Relaxed point defects in Ca2Ge3O8 (C2/m)

Each is one defect in a periodic cell, named by the atoms that it adds and removes. Nearby atoms may have rearranged, and its site needn't be the most stable one. Unless it was free, the lattice is the bulk crystal's, which may come from another functional.

One interstitial Ge atom (Ca12Ge19O48, charge +1, atomic moments summing to 0.6 μB), loosely relaxed in r2SCAN:
79
Lattice="3.3723 0 -9.2433 5.5714 8.82 -0.0125 5.5714 -8.82 -0.0125" pbc="T T T"
Ge 9.05 -2.95 -9.21
Ge 8.932 8.771 -9.248
O 7.773 -4.305 -8.756
O 7.749 -1.622 -8.765
O 13.207 -1.322 -8.756
O 13.222 1.261 -8.754
O 7.625 1.67 -8.767
O 7.652 4.264 -8.736
Ca 11.126 0.001 -8.5
Ca 5.572 2.921 -8.517
O 3.74 -0.026 -7.368
O 9.291 2.905 -7.392
Ge 5.304 -3.783 -7.293
O 9.347 -2.971 -7.349
O 9.405 -5.938 -7.089
O 9.333 0.001 -7.116
Ge 8.083 1.39 -6.965
O 9.231 5.903 -7.003
Ge 8.117 -7.304 -6.945
Ge 8.197 -4.553 -6.946
Ge 8.07 -1.36 -6.942
Ge 7.952 4.47 -6.908
Ge 7.997 7.308 -6.924
O 6.901 -5.901 -6.751
O 6.826 0.021 -6.81
O 6.767 5.894 -6.768
O 6.834 -2.841 -6.464
O 12.384 0.005 -6.51
O 6.797 2.93 -6.513
Ca 10.569 -2.93 -5.358
Ca 5.028 -0.023 -5.414
Ca 10.581 2.881 -5.376
O 8.492 1.62 -5.151
O 8.512 -4.235 -5.14
O 8.513 -1.632 -5.13
O 2.91 -1.297 -5.116
O 2.955 1.272 -5.122
O 8.463 4.205 -5.136
Ge 7.247 -2.932 -4.6
Ge 12.801 0.012 -4.632
Ge 7.203 2.887 -4.64
O 11.487 -1.268 -4.167
O 5.898 4.184 -4.176
O 5.958 -4.25 -4.118
O 5.932 -1.652 -4.111
O 11.523 1.294 -4.118
O 5.922 1.603 -4.129
Ca 3.89 -2.964 -3.958
Ca 9.422 0.009 -3.875
Ca 3.847 2.907 -3.881
O 7.617 -2.941 -2.752
O 7.607 2.91 -2.782
O 2.052 -0.016 -2.743
O 7.585 5.862 -2.634
O 7.637 -5.905 -2.481
O 7.624 -0.002 -2.491
Ge 6.315 4.452 -2.399
Ge 6.328 7.284 -2.371
Ge 6.386 -7.285 -2.307
Ge 6.394 -4.516 -2.32
Ge 6.381 -1.389 -2.313
Ge 6.37 1.374 -2.322
O 5.106 5.872 -2.228
O 5.139 -5.89 -2.129
O 5.131 -0.018 -2.115
O 10.694 -0.013 -1.884
O 5.105 2.919 -1.89
O 5.097 -2.954 -1.828
Ca 8.938 -2.941 -0.802
Ca 8.913 2.816 -0.776
Ca 3.339 0.086 -0.743
O 1.258 -1.338 -0.555
O 6.816 4.238 -0.614
O 6.898 -4.242 -0.533
Ca 2.804 -2.94 -0.508
O 6.89 -1.654 -0.523
O 1.252 1.267 -0.491
O 6.816 1.644 -0.514
Ge 5.54 2.953 -0.025

O in place of one Ca atom (Ca11Ge18O49, charge +2, atomic moments summing to 1.7 μB), loosely relaxed in r2SCAN:
78
Lattice="3.3723 0 -9.2433 5.5714 8.82 -0.0125 5.5714 -8.82 -0.0125" pbc="T T T"
Ge 8.927 2.937 -9.251
Ge 8.934 -2.984 -9.235
O 13.219 -1.305 -8.795
O 13.208 1.301 -8.792
O 7.678 -4.278 -8.747
O 7.635 -1.655 -8.709
O 7.603 1.595 -8.662
O 7.664 4.225 -8.7
Ca 5.563 -2.934 -8.476
Ca 11.14 0.032 -8.451
Ca 5.577 2.916 -8.459
O 9.387 -2.984 -7.382
O 3.744 0.001 -7.412
O 9.397 2.922 -7.379
O 9.361 -5.937 -7.098
O 9.184 -0.012 -7.109
O 9.364 5.904 -7.075
Ge 8.138 -7.351 -6.989
Ge 8.143 7.326 -6.992
Ge 8.116 -4.584 -6.935
Ge 8.176 -1.543 -6.943
Ge 8.195 1.533 -6.915
Ge 8.106 4.539 -6.901
O 6.893 -5.958 -6.703
O 6.896 5.931 -6.726
O 6.935 -3.061 -6.504
O 6.657 -0.28 -6.507
O 12.374 -0.008 -6.533
O 6.893 2.948 -6.471
Ca 10.663 -3.003 -5.381
O 5.787 -0.373 -5.411
Ca 10.632 3.012 -5.351
O 8.605 -4.327 -5.102
O 8.583 -1.69 -5.142
O 2.938 -1.177 -5.131
O 2.941 1.169 -5.126
O 8.555 1.635 -5.118
O 8.554 4.254 -5.099
Ge 7.393 -3.025 -4.664
Ge 12.69 -0.009 -4.66
O 5.928 -1.457 -4.627
Ge 7.268 2.934 -4.592
O 11.482 1.309 -4.161
O 5.956 -4.061 -4.121
O 11.494 -1.322 -4.141
O 6.023 1.617 -4.106
O 5.971 4.208 -4.1
Ca 3.867 -2.809 -3.89
Ca 3.98 2.772 -3.901
Ca 9.442 -0.019 -3.848
O 7.592 -2.711 -2.822
O 2.036 0.017 -2.782
O 7.655 2.951 -2.729
O 7.622 -5.839 -2.608
O 7.658 5.895 -2.511
O 7.671 0.013 -2.443
Ge 6.398 -7.256 -2.345
Ge 6.36 -4.501 -2.335
Ge 6.402 1.399 -2.318
Ge 6.42 4.503 -2.312
Ge 6.397 7.27 -2.316
O 5.122 -5.855 -2.212
Ge 6.483 -1.344 -2.107
O 5.192 -0.062 -2.133
O 5.159 5.872 -2.145
O 5.196 -2.848 -1.889
O 10.729 0.005 -1.908
O 5.127 2.895 -1.851
Ca 8.955 -2.971 -0.773
Ca 3.337 -0.007 -0.807
Ca 8.907 2.93 -0.788
O 6.851 -4.245 -0.567
O 1.28 -1.286 -0.51
O 1.266 1.329 -0.538
O 6.808 1.624 -0.495
O 6.832 4.238 -0.508
O 6.884 -1.678 -0.371
Ge 11.124 0.008 -0.058

O in place of one Ca atom (Ca11Ge18O49, charge -2), loosely relaxed in r2SCAN:
78
Lattice="3.3723 0 -9.2433 5.5714 8.82 -0.0125 5.5714 -8.82 -0.0125" pbc="T T T"
Ge 8.931 -8.794 -9.241
O 7.661 -4.234 -8.772
O 7.687 -1.661 -8.782
O 13.208 -1.285 -8.798
O 13.222 1.336 -8.785
O 7.672 1.645 -8.775
O 7.639 4.204 -8.771
Ca 11.179 0.029 -8.549
Ca 5.573 -2.884 -8.427
Ca 5.58 2.902 -8.448
O 9.363 -2.982 -7.409
O 3.7 -0.002 -7.376
O 9.338 2.951 -7.391
O 9.388 0.004 -7.161
O 9.303 5.861 -7.159
O 9.337 -5.896 -7.118
Ge 8.112 -4.502 -6.952
Ge 8.114 -1.366 -6.962
Ge 8.087 1.358 -6.951
Ge 8.071 4.482 -6.959
Ge 8.092 7.279 -6.966
Ge 8.093 -7.303 -6.933
O 6.8 5.845 -6.898
O 6.84 -5.854 -6.801
O 6.886 -0.017 -6.824
O 12.33 0.035 -6.568
O 6.915 -2.958 -6.497
O 6.858 2.934 -6.499
Ca 10.668 -2.948 -5.429
Ca 10.622 2.98 -5.411
O 8.669 -1.682 -5.187
O 8.585 1.652 -5.156
O 8.529 4.239 -5.156
O 8.218 7.39 -5.162
O 8.595 -4.285 -5.131
O 2.8 1.309 -5.125
O 5.002 -1.222 -4.672
Ge 12.739 -0.01 -4.689
Ge 7.372 -2.95 -4.646
Ge 7.273 2.921 -4.624
O 5.992 -4.135 -4.152
O 6.363 -1.409 -4.114
O 11.416 -1.271 -4.098
O 11.452 1.299 -4.137
O 6.077 1.619 -4.073
O 5.98 4.238 -4.131
Ca 3.989 2.751 -3.968
Ca 3.842 -2.885 -3.905
Ca 9.425 0.002 -3.87
O 7.728 -2.956 -2.758
O 2.038 0.01 -2.772
O 7.711 3.02 -2.75
O 7.674 -5.887 -2.578
O 7.636 5.923 -2.494
Ge 6.457 -4.475 -2.359
Ge 6.409 -7.258 -2.346
O 7.761 0.035 -2.32
Ge 6.456 1.403 -2.303
Ge 6.418 4.508 -2.321
Ge 6.378 7.292 -2.312
O 5.181 -5.835 -2.172
Ge 6.476 -1.344 -2.236
O 5.157 5.882 -2.112
O 5.246 0.014 -2.008
O 5.233 -2.891 -1.915
O 10.727 0.028 -1.874
O 5.19 2.96 -1.884
Ca 3.354 -0.004 -0.767
Ca 8.939 2.972 -0.784
Ca 8.942 -2.966 -0.74
O 6.864 -4.275 -0.536
O 6.91 -1.69 -0.463
O 1.278 -1.274 -0.494
O 1.286 1.322 -0.521
O 6.891 1.707 -0.499
O 6.856 4.284 -0.499
Ge 5.587 -2.966 -0.019
Ge 5.578 2.957 -0.013

O in place of one Ca atom (Ca11Ge18O49, charge -4), loosely relaxed in r2SCAN:
78
Lattice="3.3723 0 -9.2433 5.5714 8.82 -0.0125 5.5714 -8.82 -0.0125" pbc="T T T"
Ge 14.496 0.002 -9.229
O 13.166 -1.301 -8.851
O 7.7 -4.151 -8.823
O 7.71 -1.612 -8.797
O 13.165 1.304 -8.85
O 7.709 1.614 -8.797
O 7.698 4.153 -8.827
Ca 11.165 0.002 -8.59
Ca 5.599 -2.911 -8.448
Ca 5.598 2.914 -8.448
O 9.378 -2.925 -7.421
O 9.377 2.928 -7.424
O 3.619 0.001 -7.34
O 9.28 -5.899 -7.221
O 9.405 0.001 -7.174
O 9.28 5.899 -7.228
O 6.728 -5.718 -7.091
O 6.728 5.717 -7.097
Ge 7.951 -7.262 -7.04
Ge 8.116 -4.468 -6.993
Ge 8.13 -1.368 -6.959
Ge 8.128 1.368 -6.96
Ge 8.115 4.469 -6.996
Ge 7.951 7.261 -7.042
O 6.917 0 -6.79
O 12.324 -0.001 -6.616
O 6.913 -2.916 -6.512
O 6.912 2.918 -6.513
Ca 10.761 -2.908 -5.422
Ca 10.754 2.917 -5.42
O 7.903 -7.106 -5.273
O 7.906 7.096 -5.277
O 8.61 -4.287 -5.19
O 8.678 -1.675 -5.18
O 8.674 1.676 -5.182
O 8.608 4.288 -5.193
Ge 7.381 -2.952 -4.633
Ge 7.38 2.954 -4.634
Ge 1.923 -0.005 -4.546
O 6.054 -4.226 -4.153
O 6.054 4.23 -4.155
O 6.214 -1.602 -4.111
O 3.698 -0.006 -4.108
O 6.211 1.605 -4.112
Ca 4.013 -2.385 -4.027
O 11.428 -1.265 -4.03
O 11.416 1.28 -4.026
Ca 4.01 2.387 -4.027
Ca 9.516 0.003 -3.894
O 7.789 -3.02 -2.756
O 7.79 3.024 -2.757
O 1.876 0.007 -2.552
O 7.692 -5.95 -2.505
O 7.691 5.957 -2.506
Ge 6.491 -4.506 -2.355
O 7.815 0.003 -2.409
Ge 6.493 4.51 -2.358
Ge 6.353 -7.274 -2.279
Ge 6.537 -1.376 -2.332
Ge 6.536 1.381 -2.333
Ge 6.354 7.283 -2.277
O 5.191 -5.815 -2.082
O 5.193 5.823 -2.091
O 5.358 0.002 -1.954
O 5.263 -2.904 -1.93
O 5.263 2.907 -1.932
O 10.64 -0.002 -1.794
Ca 3.389 0.001 -0.838
Ca 8.955 -3.02 -0.746
Ca 8.953 3.023 -0.744
O 6.898 -4.264 -0.524
O 6.964 -1.696 -0.523
O 6.963 1.701 -0.524
O 6.897 4.27 -0.526
O 1.249 -1.313 -0.427
O 1.246 1.318 -0.428
Ge 5.625 -2.919 -0.053
Ge 5.624 2.923 -0.055

O in place of one Ca atom (Ca11Ge18O49, charge +3, atomic moments summing to 0.8 μB), loosely relaxed in r2SCAN:
78
Lattice="3.3723 0 -9.2433 5.5714 8.82 -0.0125 5.5714 -8.82 -0.0125" pbc="T T T"
Ge 8.939 -2.967 -9.237
Ge 8.929 2.935 -9.229
O 13.217 -1.318 -8.79
O 13.215 1.287 -8.787
O 7.686 -4.264 -8.748
O 7.644 -1.643 -8.699
O 7.612 1.599 -8.662
O 7.671 4.226 -8.706
Ca 5.574 -2.936 -8.468
Ca 5.577 2.92 -8.467
Ca 11.154 0.024 -8.421
O 9.4 -2.98 -7.382
O 3.756 -0.015 -7.416
O 9.401 2.926 -7.366
O 9.376 -5.936 -7.103
O 9.188 -0.01 -7.089
O 9.375 5.902 -7.079
Ge 8.157 -7.353 -6.989
Ge 8.148 7.319 -6.99
Ge 8.131 -4.588 -6.947
Ge 8.188 -1.549 -6.939
Ge 8.197 1.528 -6.917
Ge 8.121 4.549 -6.915
O 6.908 -5.956 -6.709
O 6.903 5.921 -6.703
O 6.945 -3.055 -6.499
O 6.657 -0.238 -6.524
O 12.393 -0.014 -6.528
O 6.922 2.962 -6.459
Ca 10.668 -3.035 -5.372
O 5.788 -0.317 -5.437
Ca 10.67 3.017 -5.357
O 8.615 -4.331 -5.102
O 8.577 -1.688 -5.136
O 2.935 -1.192 -5.131
O 2.94 1.164 -5.132
O 8.544 1.618 -5.105
O 8.592 4.275 -5.094
Ge 7.409 -3.037 -4.663
O 5.896 -1.404 -4.683
Ge 12.697 -0.013 -4.658
Ge 7.372 2.97 -4.606
O 11.495 -1.334 -4.151
O 11.484 1.305 -4.156
O 5.957 -4.043 -4.118
O 5.948 1.722 -4.119
O 5.947 4.078 -4.094
Ca 3.873 -2.792 -3.875
Ca 9.464 -0.032 -3.854
Ca 3.865 2.771 -3.861
O 7.583 -2.687 -2.829
O 2.033 0.003 -2.781
O 7.651 2.907 -2.73
O 7.593 -5.834 -2.58
O 7.628 5.85 -2.551
O 7.633 0.044 -2.516
Ge 6.376 -7.266 -2.337
Ge 6.334 -4.494 -2.327
Ge 6.404 1.416 -2.258
Ge 6.403 4.475 -2.284
Ge 6.389 7.254 -2.33
O 5.102 -5.853 -2.221
O 5.182 -0.028 -2.163
O 5.143 5.837 -2.188
Ge 6.471 -1.328 -2.11
O 5.185 -2.822 -1.888
O 10.718 -0.013 -1.908
O 5.138 2.877 -1.846
Ca 8.95 -2.965 -0.779
Ca 3.325 -0.009 -0.804
Ca 8.923 2.925 -0.764
O 6.844 -4.227 -0.571
O 1.275 -1.314 -0.528
O 1.261 1.315 -0.539
O 6.819 1.62 -0.464
O 6.835 4.226 -0.499
O 6.883 -1.65 -0.384
Ge 11.123 -0.011 -0.059

O in place of one Ca atom (Ca11Ge18O49, charge +1, atomic moments summing to 0.9 μB), loosely relaxed in r2SCAN:
78
Lattice="3.3723 0 -9.2433 5.5714 8.82 -0.0125 5.5714 -8.82 -0.0125" pbc="T T T"
Ge 14.499 0.008 -9.262
Ge 8.942 -2.955 -9.24
O 7.681 -4.239 -8.773
O 13.226 -1.309 -8.768
O 13.218 1.304 -8.764
O 7.635 -1.634 -8.711
O 7.602 1.576 -8.666
O 7.667 4.188 -8.728
Ca 5.557 -2.938 -8.482
Ca 5.571 2.919 -8.463
Ca 11.166 0.033 -8.432
O 9.386 -2.955 -7.386
O 3.74 -0.002 -7.383
O 9.396 2.9 -7.386
O 9.351 -5.904 -7.127
O 9.187 -0.012 -7.11
O 9.354 5.869 -7.105
Ge 8.1 -4.571 -6.957
Ge 8.126 -7.33 -6.932
Ge 8.174 -1.536 -6.941
Ge 8.193 1.526 -6.914
Ge 8.096 4.524 -6.925
Ge 8.126 7.302 -6.941
O 6.841 -5.897 -6.796
O 6.848 5.868 -6.811
O 6.932 -3.035 -6.508
O 6.654 -0.274 -6.494
O 12.357 -0.015 -6.522
O 6.889 2.92 -6.479
Ca 10.689 -2.977 -5.38
O 5.774 -0.376 -5.404
Ca 10.661 2.988 -5.358
O 8.606 -4.312 -5.121
O 8.586 -1.68 -5.139
O 2.84 -1.339 -5.129
O 2.838 1.318 -5.127
O 8.56 1.626 -5.117
O 8.555 4.233 -5.121
Ge 7.4 -3.021 -4.665
Ge 12.792 -0.005 -4.665
O 5.929 -1.453 -4.616
Ge 7.274 2.931 -4.597
O 5.968 -4.067 -4.121
O 11.495 -1.299 -4.114
O 11.478 1.293 -4.132
O 6.025 1.617 -4.117
O 5.983 4.21 -4.102
Ca 3.847 -2.824 -3.908
Ca 3.955 2.766 -3.927
Ca 9.483 -0.016 -3.848
O 7.604 -2.707 -2.823
O 2.059 0.019 -2.764
O 7.663 2.945 -2.73
O 7.626 -5.831 -2.58
O 7.676 0.016 -2.47
O 7.66 5.889 -2.487
Ge 6.399 -7.263 -2.343
Ge 6.364 -4.499 -2.327
Ge 6.409 1.401 -2.327
Ge 6.424 4.501 -2.309
Ge 6.397 7.278 -2.314
O 5.124 -5.846 -2.189
Ge 6.491 -1.338 -2.123
O 5.199 -0.056 -2.137
O 5.161 5.864 -2.128
O 5.207 -2.829 -1.897
O 10.727 0.004 -1.877
O 5.139 2.875 -1.861
Ca 3.336 -0.007 -0.811
Ca 8.915 2.923 -0.757
Ca 8.964 -2.96 -0.74
O 6.858 -4.222 -0.561
O 1.287 -1.284 -0.502
O 1.273 1.327 -0.531
O 6.819 1.606 -0.5
O 6.835 4.218 -0.506
O 6.893 -1.655 -0.382
Ge 5.559 2.911 -0.015

O in place of one Ca atom (Ca11Ge18O49, charge -1, atomic moments summing to 0.9 μB), loosely relaxed in r2SCAN:
78
Lattice="3.3723 0 -9.2433 5.5714 8.82 -0.0125 5.5714 -8.82 -0.0125" pbc="T T T"
Ge 8.952 2.951 -9.254
Ge 8.934 -8.812 -9.244
Ge 8.952 -2.961 -9.238
O 7.667 -4.246 -8.775
O 7.675 -1.661 -8.765
O 13.218 -1.304 -8.786
O 13.229 1.317 -8.773
O 7.674 1.645 -8.765
O 7.656 4.225 -8.762
Ca 11.18 0.027 -8.499
Ca 5.594 2.916 -8.453
Ca 5.571 -2.91 -8.442
O 9.354 -2.987 -7.387
O 3.724 -0.013 -7.374
O 9.356 2.95 -7.394
O 9.355 -5.901 -7.124
O 9.375 -0.008 -7.125
O 9.334 5.869 -7.117
Ge 8.121 -4.522 -6.963
Ge 8.093 -1.365 -6.954
Ge 8.126 -7.317 -6.932
Ge 8.089 1.37 -6.942
Ge 8.093 4.483 -6.944
Ge 8.11 7.287 -6.949
O 6.861 -5.877 -6.794
O 6.874 -0.005 -6.81
O 6.837 5.858 -6.836
O 6.891 -2.988 -6.497
O 12.358 -0.002 -6.54
O 6.875 2.952 -6.496
Ca 10.661 -2.95 -5.42
Ca 10.628 2.956 -5.422
O 8.569 -1.667 -5.151
O 8.6 -4.3 -5.126
O 2.77 -1.381 -5.123
O 2.844 1.302 -5.123
O 8.582 1.651 -5.149
O 8.552 4.246 -5.129
O 5.195 -0.855 -4.916
Ge 7.365 -3.011 -4.673
Ge 12.772 -0.005 -4.672
Ge 7.276 2.922 -4.622
O 6.08 -1.528 -4.156
O 5.974 -4.159 -4.147
O 11.458 -1.281 -4.116
O 11.478 1.301 -4.134
O 6.06 1.615 -4.097
O 5.982 4.234 -4.134
Ca 3.985 2.759 -3.95
Ca 3.856 -2.864 -3.915
Ca 9.448 0.004 -3.874
O 7.634 -2.84 -2.798
O 2.059 0.008 -2.76
O 7.705 2.997 -2.75
O 7.657 -5.862 -2.565
O 7.654 5.909 -2.514
O 7.695 0.002 -2.419
Ge 6.41 -7.267 -2.338
Ge 6.41 -4.485 -2.343
Ge 6.432 1.41 -2.32
Ge 6.426 4.492 -2.329
Ge 6.393 7.288 -2.319
O 5.166 -5.851 -2.163
Ge 6.449 -1.349 -2.19
O 5.17 5.875 -2.134
O 5.207 0 -2.05
O 5.2 -2.879 -1.901
O 10.724 0.017 -1.877
O 5.179 2.948 -1.882
Ca 8.95 -2.958 -0.766
Ca 8.929 2.948 -0.773
Ca 3.34 0.002 -0.744
O 6.863 -4.249 -0.545
O 1.285 -1.29 -0.5
O 1.286 1.32 -0.515
O 6.877 1.668 -0.514
O 6.862 4.266 -0.509
O 6.898 -1.674 -0.435

O in place of one Ca atom (Ca11Ge18O49, charge -3, atomic moments summing to 0.9 μB), loosely relaxed in r2SCAN:
78
Lattice="3.3723 0 -9.2433 5.5714 8.82 -0.0125 5.5714 -8.82 -0.0125" pbc="T T T"
O 13.161 -1.304 -8.86
O 13.161 1.31 -8.857
O 7.654 -4.172 -8.786
O 7.706 -1.611 -8.805
O 7.706 1.613 -8.805
O 7.653 4.173 -8.788
Ca 11.156 0.002 -8.569
Ca 5.589 -2.859 -8.475
Ca 5.589 2.861 -8.474
O 3.681 0.001 -7.457
O 9.353 -2.939 -7.412
O 9.353 2.941 -7.412
O 9.298 -5.869 -7.24
O 9.296 5.871 -7.246
O 9.395 0.001 -7.144
Ge 8.04 7.288 -7.053
Ge 8.041 -7.286 -7.048
Ge 8.095 -4.487 -6.972
Ge 8.104 -1.363 -6.969
Ge 8.104 1.365 -6.969
Ge 8.094 4.489 -6.974
O 6.79 -5.82 -6.914
O 6.788 5.822 -6.921
O 6.896 0.001 -6.785
O 12.37 0.002 -6.596
O 6.887 -2.928 -6.511
O 6.887 2.93 -6.511
Ca 10.657 -2.962 -5.427
Ca 10.656 2.966 -5.425
O 8.364 -7.381 -5.292
O 8.359 7.377 -5.298
O 8.565 -4.287 -5.162
O 8.631 -1.676 -5.174
O 8.629 1.679 -5.174
O 8.564 4.291 -5.164
Ge 7.318 -2.929 -4.64
Ge 1.869 -0.001 -4.605
Ge 7.318 2.933 -4.641
O 5.999 -4.207 -4.157
O 11.552 -1.296 -4.163
O 11.552 1.298 -4.164
O 5.999 4.212 -4.157
O 6.133 -1.601 -4.082
O 6.132 1.606 -4.082
Ca 9.547 0.002 -3.977
Ca 3.991 -2.652 -3.927
Ca 3.992 2.66 -3.928
O 3.606 -0.013 -3.454
O 7.755 -3.016 -2.765
O 7.755 3.02 -2.766
O 1.819 0.003 -2.588
O 7.662 -5.915 -2.54
O 7.855 0.002 -2.461
O 7.662 5.919 -2.539
Ge 6.455 -4.485 -2.355
Ge 6.455 4.489 -2.354
Ge 6.343 -7.253 -2.342
Ge 6.571 -1.377 -2.321
Ge 6.572 1.382 -2.322
Ge 6.343 7.257 -2.341
O 5.152 -5.833 -2.188
O 5.151 5.838 -2.187
O 5.237 -2.932 -1.9
O 10.625 0.003 -1.9
O 5.237 2.935 -1.9
O 5.474 0.003 -1.84
Ca 3.434 0 -0.979
Ca 8.95 -3.02 -0.771
Ca 8.951 3.023 -0.772
O 6.862 -4.299 -0.525
O 6.981 -1.735 -0.51
O 1.21 -1.326 -0.511
O 1.21 1.331 -0.512
O 6.981 1.739 -0.511
O 6.862 4.301 -0.525
Ge 11.1 0.003 -0.071
Ge 5.608 -2.939 -0.038
Ge 5.608 2.941 -0.038

O in place of one Ge atom (Ca12Ge17O49, charge +2, atomic moments summing to 1.7 μB), loosely relaxed in r2SCAN:
78
Lattice="3.3723 0 -9.2433 5.5714 8.82 -0.0125 5.5714 -8.82 -0.0125" pbc="T T T"
O 13.693 -0.001 -9.244
O 7.643 -4.225 -8.789
O 13.049 -1.141 -8.77
O 13.047 1.138 -8.771
O 7.641 4.22 -8.789
O 7.683 -1.614 -8.73
O 7.682 1.61 -8.731
Ca 5.618 -2.829 -8.553
Ca 5.617 2.821 -8.555
Ca 10.951 -0.002 -8.378
O 9.334 -2.952 -7.411
O 9.334 2.948 -7.412
O 9.354 -5.947 -7.254
O 9.353 5.943 -7.253
O 3.744 -0.001 -7.176
Ge 8.097 -4.552 -7.012
O 9.296 -0.001 -6.952
Ge 8.096 4.548 -7.013
O 6.894 -6.005 -6.898
Ge 8.049 -1.417 -6.898
Ge 8.048 1.413 -6.898
O 6.894 6.001 -6.899
Ge 8.213 -7.343 -6.845
Ge 8.213 7.34 -6.846
O 6.83 -0.002 -6.692
O 6.828 -3.042 -6.516
O 12.457 -0.003 -6.494
O 6.827 3.037 -6.517
Ca 10.641 -2.985 -5.51
Ca 10.639 2.984 -5.512
O 8.545 -4.36 -5.202
Ca 5.076 -0.002 -5.232
O 8.543 4.356 -5.204
O 8.528 -1.768 -5.135
O 8.528 1.765 -5.135
O 2.99 -1.33 -5.017
O 2.99 1.326 -5.017
Ge 7.27 -3.081 -4.64
Ge 1.705 -0.003 -4.637
Ge 7.268 3.077 -4.641
O 11.551 -1.33 -4.254
O 11.55 1.327 -4.26
O 6.016 -4.386 -4.052
O 6.012 -1.774 -4.14
Ca 9.451 -0.002 -4.106
O 6.011 1.77 -4.141
O 6.014 4.38 -4.053
Ca 3.887 -2.975 -3.759
Ca 3.886 2.97 -3.758
O 7.708 -3.055 -2.761
O 2.055 0.001 -2.763
O 7.706 3.051 -2.761
O 7.742 -0.002 -2.584
Ge 6.31 -7.351 -2.455
Ge 6.52 -1.414 -2.391
O 5.27 -0.002 -2.371
Ge 6.52 1.41 -2.391
Ge 6.313 7.35 -2.446
O 7.646 -6.07 -2.269
O 7.648 6.063 -2.275
Ge 6.426 -4.562 -2.241
O 10.745 0.001 -2.165
Ge 6.426 4.559 -2.243
O 5.188 -5.974 -2.001
O 5.189 5.971 -1.998
O 5.2 -2.995 -1.859
O 5.2 2.991 -1.86
Ca 3.702 -0.003 -0.9
Ca 8.887 -2.947 -0.751
Ca 8.886 2.944 -0.752
O 6.848 -1.616 -0.561
O 6.847 1.612 -0.561
O 6.877 -4.257 -0.461
O 6.877 4.252 -0.463
O 1.479 -0.684 -0.393
O 1.477 0.642 -0.379
Ge 5.581 -2.942 -0.012
Ge 5.58 2.938 -0.013

O in place of one Ge atom (Ca12Ge17O49, charge -2), loosely relaxed in r2SCAN:
78
Lattice="3.3723 0 -9.2433 5.5714 8.82 -0.0125 5.5714 -8.82 -0.0125" pbc="T T T"
Ge 8.976 -2.849 -9.242
Ge 3.496 -0.109 -9.161
Ge 8.931 2.911 -9.25
O 7.646 -4.068 -8.877
O 13.199 -1.26 -8.789
O 7.645 1.603 -8.764
O 7.619 4.186 -8.778
O 7.884 -7.436 -8.664
O 7.701 -1.546 -8.727
Ca 5.604 2.927 -8.55
Ca 5.516 -2.945 -8.385
Ca 11.241 0.046 -8.372
O 4.027 -0.51 -7.452
O 9.143 -5.791 -7.395
O 9.323 -2.911 -7.377
O 9.266 2.885 -7.374
O 8.409 -7.04 -7.33
O 6.348 -5.342 -7.144
O 9.371 0.021 -7.081
O 9.284 5.742 -7.108
Ge 7.854 -4.43 -7.028
Ge 8.112 -1.355 -6.908
Ge 8.094 1.387 -6.934
Ge 8.036 4.433 -6.939
Ge 8.11 7.241 -6.919
O 6.813 5.809 -6.817
O 6.875 0.033 -6.701
O 6.834 -2.76 -6.479
O 6.793 2.911 -6.494
O 12.37 -0.282 -6.448
Ca 10.65 2.94 -5.456
Ca 10.63 -2.918 -5.419
Ca 4.946 0.017 -5.419
O 8.441 -4.29 -5.236
O 8.594 -1.656 -5.093
O 3 -1.387 -5.086
O 8.547 1.643 -5.121
O 8.504 4.201 -5.121
O 3.094 1.221 -4.857
Ge 1.763 0.037 -4.676
Ge 7.264 -2.925 -4.624
Ge 7.246 2.912 -4.611
O 5.975 -4.245 -4.1
O 6 -1.624 -4.117
O 11.521 -1.291 -4.124
O 11.558 1.317 -4.127
O 5.993 1.621 -4.11
O 5.941 4.211 -4.13
Ca 3.917 -2.978 -3.871
Ca 9.522 0.019 -3.868
Ca 3.847 2.935 -3.856
O 7.69 -2.961 -2.763
O 2.049 -0.046 -2.724
O 7.66 2.937 -2.73
O 7.66 5.819 -2.559
O 7.699 0.008 -2.506
O 7.656 -5.892 -2.417
Ge 6.44 7.24 -2.373
Ge 6.408 -7.312 -2.288
Ge 6.414 -4.495 -2.284
Ge 6.448 -1.374 -2.319
Ge 6.44 1.384 -2.309
Ge 6.4 4.473 -2.322
O 5.155 5.858 -2.156
O 5.175 -5.881 -2.052
O 5.205 0.001 -2.112
O 5.217 -2.878 -1.883
O 5.173 2.898 -1.873
O 10.737 0.05 -1.821
Ca 8.947 -2.919 -0.754
Ca 3.369 -0.036 -0.804
O 1.319 -1.401 -0.584
Ca 8.9 3.003 -0.641
O 6.877 -4.188 -0.492
O 6.914 -1.587 -0.5
O 1.365 1.226 -0.458
O 6.887 1.635 -0.486
O 6.814 4.241 -0.507
